Relaxed structures from a DFT study of the recoil ejection of Se from the surface of a monolayer of MoSe2

They can include metastable forms, forms that only their symmetry keeps from distorting, and reference structures, such as a clean host or a free molecule. Many lattices were held, and may come from another functional. Learned potentials proposed many of the starting structures, and made any amorphous part.

A slab (16 Mo and 32 Se atoms), relaxed in r2SCAN:
48
Lattice="13.2216 0 0 -6.6108 11.4502 0 0 0 17.3" pbc="T T F"
Se 1.653 0.955 1.999
Se 4.958 0.956 2.001
Se 8.264 0.955 2.002
Se 11.568 0.954 2.001
Se -0.001 3.817 2
Se 3.305 3.817 2.001
Se 6.611 3.818 2.001
Se 9.916 3.817 2.001
Se -1.652 6.681 2.001
Se 1.652 6.68 2.001
Se 4.958 6.68 2.002
Se 8.263 6.681 2.002
Se -3.305 9.543 2.001
Se 0.001 9.543 2.001
Se 3.305 9.542 2.001
Se 6.611 9.542 2.001
Mo 0 1.909 3.658
Mo 3.305 1.909 3.658
Mo 6.611 1.91 3.659
Mo 9.916 1.909 3.659
Mo -1.652 4.772 3.659
Mo 1.652 4.771 3.659
Mo 4.959 4.771 3.659
Mo 8.263 4.772 3.659
Mo -3.305 7.635 3.659
Mo 0 7.634 3.659
Mo 3.305 7.634 3.659
Mo 6.611 7.634 3.66
Mo -4.958 10.497 3.658
Mo -1.652 10.497 3.659
Mo 1.653 10.496 3.659
Mo 4.958 10.496 3.659
Se 1.653 0.955 5.315
Se 4.957 0.956 5.316
Se 8.264 0.955 5.316
Se 11.569 0.955 5.316
Se 0 3.817 5.316
Se 3.305 3.816 5.315
Se 6.611 3.817 5.317
Se 9.916 3.817 5.317
Se -1.651 6.681 5.316
Se 1.652 6.68 5.316
Se 4.959 6.68 5.316
Se 8.263 6.681 5.317
Se -3.305 9.544 5.316
Se 0 9.542 5.316
Se 3.306 9.542 5.316
Se 6.611 9.542 5.316
